Relaxed structures: Pnnm RuSb2(101) on Pmn21 Ag3PS4(100)

1 cell of RuSb2(101) on 1 of Ag3PS4(100), with [010] along [001]; the film is strained by +1.3% and −3.1% in the plane and +0.4% along its normal. The learned potential PET-MAD placed the film on the substrate, for up to three pairs of terminations. DFT then relaxed up to 6 Å on each side of the interface, with the rest of the substrate held and the rest of the film rigid, and the same atoms of each slab alone.

The interface (18 Ag, 6 P, 16 Ru, 24 S and 32 Sb atoms), relaxed in r2SCAN+rVV10:
96
Lattice="6.4887 0 0 0 6.8547 0 0 0 57.6" pbc="T T F"
S 2.306 4.721 6.711
Ag 2.639 2.482 7.325
S 5.258 5.432 8.043
P 3.236 5.496 8.333
S 2.385 0.536 8.592
Ag 6.286 0.552 9.011
S 2.688 4.559 10.116
Ag 3.548 2.122 10.175
Ag 0.139 4.883 10.284
S 5.987 2.406 10.599
P 0.167 1.339 12.252
S 2.207 1.321 12.252
Ag 3.223 5.852 12.252
S 5.789 6.331 12.252
S 6.021 2.363 13.928
Ag 0.337 4.81 13.939
Ag 3.581 2.045 14.344
S 2.776 4.492 14.356
S 2.545 0.523 16.031
Ag 6.468 1.003 16.031
P 3.411 5.516 16.031
S 5.451 5.534 16.031
Ag 3.581 2.045 17.718
S 2.776 4.492 17.706
S 6.021 2.363 18.134
Ag 0.337 4.81 18.123
P 0.167 1.339 19.81
S 2.207 1.321 19.81
Ag 3.223 5.852 19.81
S 5.789 6.331 19.81
S 6.021 2.363 21.485
Ag 0.337 4.81 21.496
Ag 3.581 2.045 21.901
S 2.776 4.492 21.913
Ag 0.141 0.699 23.306
S 5.452 5.378 23.587
P 3.414 5.477 23.633
S 2.649 0.536 23.667
S 6.153 2.231 25.31
Ag 3.587 2.143 25.368
S 2.787 4.548 25.373
Ag 0.32 4.779 25.666
P 6.384 1.338 27.135
S 5.531 6.329 27.224
S 1.959 1.412 27.494
Ag 2.923 5.794 27.925
S 5.25 2.612 28.31
Ag 0.494 4.549 28.496
Sb 2.503 1.208 30.175
Sb 3.948 4.676 30.297
Ru 4.842 2.209 30.635
Ru 1.702 5.649 30.736
Sb 5.83 6.707 31.003
Sb 0.713 3.252 31.09
Sb 3.988 3.111 32.967
Sb 2.547 6.56 32.99
Ru 4.9 0.688 33.45
Ru 1.641 4.104 33.46
Sb 5.795 5.124 33.938
Sb 0.739 1.687 33.968
Sb 4.001 1.623 35.762
Sb 2.557 5.041 35.76
Ru 1.654 2.596 36.281
Ru 4.901 6.028 36.282
Sb 0.757 0.151 36.802
Sb 5.804 3.592 36.799
Sb 4.001 0.088 38.595
Sb 2.557 3.506 38.593
Ru 1.654 1.061 39.114
Ru 4.901 4.493 39.115
Sb 5.804 2.058 39.632
Sb 0.757 5.471 39.635
Sb 2.557 1.971 41.426
Sb 4.001 5.408 41.428
Ru 4.901 2.958 41.948
Ru 1.654 6.381 41.947
Sb 5.804 0.523 42.465
Sb 0.757 3.936 42.468
Sb 2.557 0.437 44.259
Sb 4.001 3.873 44.26
Ru 4.901 1.423 44.781
Ru 1.654 4.846 44.78
Sb 0.757 2.401 45.301
Sb 5.804 5.843 45.298
Sb 4.006 2.349 47.109
Sb 2.554 5.772 47.107
Ru 1.667 3.366 47.566
Ru 4.89 6.796 47.567
Sb 0.752 0.911 48.091
Sb 5.812 4.345 48.089
Sb 3.991 0.734 50.081
Sb 2.57 4.16 50.081
Ru 1.592 1.751 50.331
Ru 4.97 5.178 50.329
Sb 5.826 2.815 50.916
Sb 0.739 6.238 50.917

The strained slab of Pnnm RuSb2(101) alone (16 Ru and 32 Sb atoms), relaxed in r2SCAN+rVV10:
48
Lattice="6.4887 0 0 0 6.8547 0 0 0 34.56" pbc="T T F"
Sb 2.548 1.192 6.887
Sb 3.921 4.62 6.887
Ru 4.798 2.249 7.504
Ru 1.672 5.677 7.505
Sb 0.703 3.268 7.788
Sb 5.767 6.696 7.788
Sb 3.957 3.163 9.712
Sb 2.512 6.59 9.713
Ru 4.867 0.714 10.218
Ru 1.603 4.14 10.218
Sb 0.705 1.731 10.703
Sb 5.765 5.161 10.701
Sb 3.96 1.663 12.512
Sb 2.515 5.081 12.511
Ru 1.613 2.637 13.031
Ru 4.859 6.068 13.033
Sb 5.763 3.633 13.55
Sb 0.716 0.191 13.553
Sb 3.96 0.129 15.345
Sb 2.515 3.547 15.343
Ru 1.613 1.102 15.864
Ru 4.859 4.533 15.866
Sb 5.763 2.098 16.383
Sb 0.716 5.511 16.386
Sb 2.515 2.012 18.176
Sb 3.96 5.449 18.178
Ru 4.859 2.998 18.699
Ru 1.613 6.422 18.697
Sb 5.763 0.563 19.215
Sb 0.716 3.976 19.219
Sb 2.515 0.477 21.009
Sb 3.96 3.914 21.011
Ru 4.859 1.464 21.532
Ru 1.613 4.887 21.53
Sb 5.763 5.883 22.048
Sb 0.716 2.442 22.052
Sb 3.965 2.39 23.859
Sb 2.513 5.812 23.858
Ru 1.626 3.406 24.317
Ru 4.849 6.837 24.318
Sb 0.711 0.951 24.842
Sb 5.771 4.385 24.84
Sb 3.95 0.774 26.831
Sb 2.529 4.2 26.832
Ru 1.551 1.791 27.082
Ru 4.929 5.218 27.08
Sb 5.784 2.855 27.666
Sb 0.698 6.278 27.668
